Relaxed crystal structures

KBeP (P-6m2), relaxed in LAK:
{"group": "P-6m2", "cell": {"a": 3.747, "c": 5.126}, "sites": [["K", "1a", 0, 0, 0], ["Be", "1d", "1/3", "2/3", 0.5], ["P", "1f", "2/3", "1/3", 0.5]]}

LiBaP (P-6m2), relaxed in LAK:
{"group": "P-6m2", "cell": {"a": 4.432, "c": 4.56}, "sites": [["Ba", "1a", 0, 0, 0], ["Li", "1d", "1/3", "2/3", 0.5], ["P", "1f", "2/3", "1/3", 0.5]]}

LiSrP (P63/mmc), relaxed in LAK:
{"group": "P6_3/mmc", "cell": {"a": 4.373, "c": 8.12}, "sites": [["Sr", "2a", 0, 0, 0], ["Li", "2d", "1/3", "2/3", 0.75], ["P", "2c", "1/3", "2/3", 0.25]]}

LiBaP (P63/mmc), relaxed in LAK:
{"group": "P6_3/mmc", "cell": {"a": 4.522, "c": 8.835}, "sites": [["Ba", "2a", 0, 0, 0], ["Li", "2d", "1/3", "2/3", 0.75], ["P", "2c", "1/3", "2/3", 0.25]]}

LiCaP (Pnma), relaxed in LAK:
{"group": "Pnma", "cell": {"a": 7.06, "b": 4.195, "c": 7.707}, "sites": [["Ca", "4c", 0.015, 0.25, 0.6974], ["Li", "4c", 0.1457, 0.25, 0.0676], ["P", "4c", 0.2687, 0.25, 0.3979]]}

NaSrP (P-62m), relaxed in LAK:
{"group": "P-62m", "cell": {"a": 7.66, "c": 4.491}, "sites": [["Sr", "3g", 0.5853, 0, 0.5], ["Na", "3f", 0.2408, 0, 0], ["P", "2c", "1/3", "2/3", 0], ["P", "1b", 0, 0, 0.5]]}

LiCaP (P-62m), relaxed in LAK:
{"group": "P-62m", "cell": {"a": 6.99, "c": 4.137}, "sites": [["Ca", "3g", 0.5802, 0, 0.5], ["Li", "3f", 0.2359, 0, 0], ["P", "2c", "1/3", "2/3", 0], ["P", "1b", 0, 0, 0.5]]}

LiCaP (P63/mmc), relaxed in LAK:
{"group": "P6_3/mmc", "cell": {"a": 4.238, "c": 7.439}, "sites": [["Ca", "2a", 0, 0, 0], ["Li", "2d", "1/3", "2/3", 0.75], ["P", "2c", "1/3", "2/3", 0.25]]}

LiCaP (P4/nmm), relaxed in LAK:
{"group": "P4/nmm", "origin": 2, "cell": {"a": 4.145, "c": 6.704}, "sites": [["Li", "2a", 0.75, 0.25, 0], ["Ca", "2c", 0.25, 0.25, 0.6701], ["P", "2c", 0.25, 0.25, 0.231]]}

LiCaP (F-43m), relaxed in LAK:
{"group": "F-43m", "cell": {"a": 6.12}, "sites": [["Ca", "4a", 0, 0, 0], ["P", "4b", 0.5, 0.5, 0.5], ["Li", "4c", 0.25, 0.25, 0.25]]}
